Relaxed structures from a DFT study of these cases:
- bis(2,4-dimethylpentadienyl)ruthenium adsorbed on a full inhibitor layer of butanethiol (bound by BuSH → C4H9S* + ½ H2; 5.7 per nm²) on bare Ru(0001)
- the reaction Ru(dmpd)2 → C14H21Ru* + H* (by C-H scission; Ru(dmpd)2 = bis(2,4-dimethylpentadienyl)ruthenium) at a full inhibitor layer of butanethiol (bound by BuSH → C4H9S* + ½ H2; 5.7 per nm²) on bare Ru(0001)
- the reaction [C4H9S]* + Ru(dmpd)2 → dmpd* + [C4H9S]Ru(dmpd) (Ru(dmpd)2 = bis(2,4-dimethylpentadienyl)ruthenium) at a full inhibitor layer of butanethiol (bound by BuSH → C4H9S* + ½ H2; 5.7 per nm²) on bare Ru(0001)
- bis(2,4-dimethylpentadienyl)ruthenium adsorbed on a full inhibitor layer of butanethiol (bound by BuSH → C4H9S* + ½ H2; 5.7 per nm²), less one molecule per cell, on bare Ru(0001)
- the reaction Ru(dmpd)2 → C14H21Ru* + H* (by C-H scission; Ru(dmpd)2 = bis(2,4-dimethylpentadienyl)ruthenium) at a full inhibitor layer of butanethiol (bound by BuSH → C4H9S* + ½ H2; 5.7 per nm²), less one molecule per cell, on bare Ru(0001)
- the reaction [C4H9S]* + Ru(dmpd)2 → dmpd* + [C4H9S]Ru(dmpd) (Ru(dmpd)2 = bis(2,4-dimethylpentadienyl)ruthenium) at a full inhibitor layer of butanethiol (bound by BuSH → C4H9S* + ½ H2; 5.7 per nm²), less one molecule per cell, on bare Ru(0001)

They can include metastable forms and reference structures, such as a clean host or a free molecule. Learned potentials proposed many of the starting structures, and made any amorphous part.

A slab (C46H94Ru101S8, net moment 1 μB), relaxed in r2SCAN+rVV10 with the first 50 atoms held:
249
Lattice="13.485 0 0 -6.7425 11.6784 0 0 0 32.5" pbc="T T F"
Ru 0 1.557 6
Ru 2.697 1.557 6
Ru 5.394 1.557 6
Ru 8.091 1.557 6
Ru 10.788 1.557 6
Ru -1.349 3.893 6
Ru 1.348 3.893 6
Ru 4.045 3.893 6
Ru 6.742 3.893 6
Ru 9.439 3.893 6
Ru -2.697 6.229 6
Ru 0 6.229 6
Ru 2.697 6.229 6
Ru 5.394 6.229 6
Ru 8.091 6.229 6
Ru -4.046 8.564 6
Ru -1.349 8.564 6
Ru 1.348 8.564 6
Ru 4.045 8.564 6
Ru 6.742 8.564 6
Ru -5.394 10.9 6
Ru -2.697 10.9 6
Ru 0 10.9 6
Ru 2.697 10.9 6
Ru 5.394 10.9 6
Ru 1.348 0.779 8.126
Ru 4.045 0.779 8.126
Ru 6.742 0.779 8.126
Ru 9.439 0.779 8.126
Ru 12.136 0.779 8.126
Ru 0 3.114 8.126
Ru 2.697 3.114 8.126
Ru 5.394 3.114 8.126
Ru 8.091 3.114 8.126
Ru 10.788 3.114 8.126
Ru -1.349 5.45 8.126
Ru 1.348 5.45 8.126
Ru 4.045 5.45 8.126
Ru 6.742 5.45 8.126
Ru 9.439 5.45 8.126
Ru -2.697 7.786 8.126
Ru 0 7.786 8.126
Ru 2.697 7.786 8.126
Ru 5.394 7.786 8.126
Ru 8.091 7.786 8.126
Ru -4.046 10.121 8.126
Ru -1.349 10.121 8.126
Ru 1.348 10.121 8.126
Ru 4.045 10.121 8.126
Ru 6.742 10.121 8.126
Ru 5.391 1.557 10.236
Ru 10.788 1.56 10.231
Ru -1.363 3.889 10.244
Ru 6.735 3.897 10.25
Ru -2.702 6.24 10.221
Ru -0.005 6.229 10.237
Ru 5.402 6.231 10.237
Ru -4.044 8.571 10.233
Ru 4.052 8.563 10.237
Ru 0.009 10.902 10.241
Ru 2.701 10.91 10.238
Ru 0.012 1.545 10.254
Ru 2.688 1.563 10.258
Ru 8.098 1.554 10.253
Ru 1.359 3.887 10.252
Ru 4.04 3.892 10.255
Ru 9.442 3.895 10.253
Ru 2.702 6.233 10.268
Ru 8.096 6.231 10.256
Ru -1.355 8.552 10.255
Ru 1.358 8.559 10.264
Ru 6.743 8.56 10.253
Ru -5.391 10.909 10.25
Ru -2.702 10.904 10.25
Ru 5.396 10.895 10.251
Ru 9.422 0.742 12.328
Ru 1.364 0.774 12.324
Ru 4.002 0.758 12.326
Ru 6.782 0.772 12.31
Ru 0.006 3.121 12.316
Ru 5.41 3.095 12.317
Ru 10.795 3.101 12.321
Ru 8.082 3.163 12.316
Ru -1.351 5.448 12.291
Ru 4.049 5.423 12.323
Ru 9.432 5.427 12.316
Ru 1.321 5.47 12.311
Ru 6.739 5.471 12.28
Ru -2.702 7.764 12.318
Ru 0.017 7.793 12.33
Ru 2.699 7.767 12.33
Ru 5.404 7.78 12.329
Ru 8.065 7.785 12.329
Ru -4.047 10.136 12.321
Ru -1.341 10.129 12.302
Ru 1.315 10.118 12.306
Ru 4.042 10.099 12.312
Ru 6.751 10.143 12.293
Ru 12.155 0.76 12.361
Ru 2.694 3.141 12.365
H 13.474 0.014 13.414
S 5.417 1.476 13.993
S 10.802 1.538 14.046
S -4.019 8.599 14.031
S -0.137 4.654 14.066
S 4.183 8.629 14.098
S 0.024 9.325 14.097
S 3.606 4.261 14.297
S 8.663 4.39 14.269
H 7.068 6.2 14.798
H 2.142 6.015 15.168
C 7.409 5.29 15.309
H 5.86 9.776 15.317
H 6.548 4.628 15.446
H -1.803 6.642 15.448
H -4.337 11.151 15.384
H 7.437 2.438 15.595
H -1.888 4.189 15.593
C 2.643 5.147 15.601
C 5.13 9.029 15.643
C 11.537 1.372 15.736
H -1.019 1.946 15.671
C -0.94 4.718 15.722
C 0.847 9.513 15.748
H 1.455 10.417 15.674
H 11.8 0.318 15.844
C 5.467 1.624 15.822
H 1.517 8.651 15.817
C -3.737 9.138 15.774
H -2.662 9.333 15.816
H 5.666 8.115 15.908
H 4.839 2.495 16.038
H 1.887 4.438 15.95
H -5.614 10.135 16.029
C -4.548 10.37 16.124
H 4.977 0.729 16.211
C -1.173 6.139 16.191
H -0.218 6.679 16.211
H 7.413 0.843 16.303
C 6.895 1.81 16.309
H -0.289 4.156 16.398
H 8.99 6.222 16.406
H 4.301 6.273 16.358
H -3.974 8.281 16.408
H 3.667 10.385 16.437
H 10.121 2.793 16.5
C 8.106 5.612 16.62
C 3.572 5.544 16.731
C 10.618 1.874 16.834
H -0.824 8.718 16.832
C 4.26 9.528 16.776
H -0.767 10.47 16.789
C -0.145 9.573 16.89
H 9.816 1.145 17.009
H 8.486 4.676 17.047
H 4.149 4.67 17.063
H 3.542 8.751 17.061
H 7.046 7.345 17.325
C -4.266 10.886 17.536
H -2.681 5.483 17.577
C -1.831 6.173 17.573
C 7.224 6.312 17.647
H 2.22 6.984 17.568
H -3.229 11.239 17.6
H 1.853 0.092 17.705
C 6.959 2.438 17.699
H 6.384 3.373 17.691
H 6.243 5.827 17.675
H -2.257 7.17 17.74
H 5.79 10.721 17.716
H 7.994 2.719 17.91
H -1.306 2.863 17.914
C 2.804 6.123 17.912
C 5.09 9.923 17.995
C 11.378 2.149 18.13
H 2.072 5.386 18.259
H 5.714 9.075 18.297
C 0.531 9.579 18.258
H 1.206 10.439 18.328
H 1.171 8.693 18.351
H 11.872 1.234 18.474
H 7.979 9.403 18.522
H 5.436 1.186 18.62
H -0.452 4.843 18.619
H -3.779 9.058 18.615
C -4.52 9.862 18.635
H 1.843 3.116 18.651
C -0.893 5.839 18.725
C 6.458 1.526 18.806
H 3.664 2.776 18.825
H -0.069 6.555 18.778
H 4.441 7.272 18.755
H 7.089 0.638 18.888
H 9.983 3.618 18.898
H 3.593 11.211 18.894
C 7.835 6.303 19.042
H 8.832 6.751 19.04
C 2.648 2.579 19.139
C 3.705 6.528 19.069
C 10.487 2.707 19.231
C 4.231 10.367 19.17
H -1.148 10.462 19.318
H 7.933 5.278 19.412
H 4.258 5.663 19.447
H -1.103 8.703 19.379
C -0.481 9.601 19.397
H 9.715 1.988 19.522
H 3.578 9.558 19.504
H -4.478 10.325 19.622
H -1.418 5.86 19.682
H 6.469 2.03 19.774
H 7.223 6.859 19.756
H 3.133 6.951 19.899
H 4.848 10.676 20.017
H 0.262 2.063 20.058
H 11.061 2.958 20.124
C 2.379 1.662 20.187
H 0.01 9.647 20.371
C 1.01 1.518 20.631
H 4.431 1.361 20.725
H 0.879 5.204 20.895
C 3.422 1.047 20.97
H 5.107 3.946 20.981
H -3.388 11.671 21.202
H 3.131 5.078 21.532
H 12.219 2.119 21.824
H 12.01 0.367 21.891
C 0.576 0.967 21.861
H -0.41 4.485 21.875
C 0.527 5.042 21.915
C 5.269 3.683 22.029
H 5.814 2.741 22.075
C 12.624 1.199 22.249
Ru 2.272 2.306 22.309
C 2.918 4.439 22.384
H 0.304 6.019 22.359
H 5.907 4.452 22.475
H -4.593 11.259 22.529
C 1.543 4.307 22.748
C 1.46 0.361 22.813
C 3.979 3.591 22.803
H 12.519 1.236 23.332
H 1.027 0.214 23.798
H 4.629 1.854 23.847
C 3.819 2.576 23.798
C 1.145 3.449 23.81
H 0.075 3.283 23.903
H 3.377 2.79 24.759
H 1.664 3.458 24.758
